Relaxed crystal structures

MgAg2Cd2 (C2/m), relaxed in r2SCAN:
{"group": "C2/m", "cell": {"a": 8.782, "b": 4.435, "c": 6.127, "beta": 127.79}, "sites": [["Mg", "2a", 0, 0, 0], ["Ag", "4i", 0.404, 0, 0.2029], ["Cd", "4i", 0.2045, 0, 0.6171]]}

Pr2MgIr2 (Immm), relaxed in r2SCAN:
{"group": "Immm", "cell": {"a": 4.355, "b": 5.997, "c": 8.727}, "sites": [["Pr", "4i", 0, 0, 0.2951], ["Mg", "2b", 0, 0.5, 0.5], ["Ir", "4g", 0, 0.2781, 0]]}

Ho2MgGe2 (P4/mbm), relaxed in r2SCAN:
{"group": "P4/mbm", "cell": {"a": 7.206, "c": 4.207}, "sites": [["Ho", "4g", 0.1776, 0.6776, 0], ["Mg", "2b", 0, 0, 0.5], ["Ge", "4h", 0.3767, 0.8767, 0.5]]}

Ba2MgCu2 (R-3m), relaxed in r2SCAN:
{"group": "R-3m", "cell": {"a": 4.533, "c": 28.997}, "sites": [["Ba", "6c", 0, 0, 0.4263], ["Mg", "3a", 0, 0, 0], ["Cu", "6c", 0, 0, 0.3194]]}

Ba2MgCu2 (Immm), relaxed in r2SCAN:
{"group": "Immm", "cell": {"a": 4.616, "b": 6.414, "c": 10.021}, "sites": [["Ba", "4i", 0, 0, 0.2972], ["Mg", "2b", 0, 0.5, 0.5], ["Cu", "4g", 0, 0.3002, 0]]}
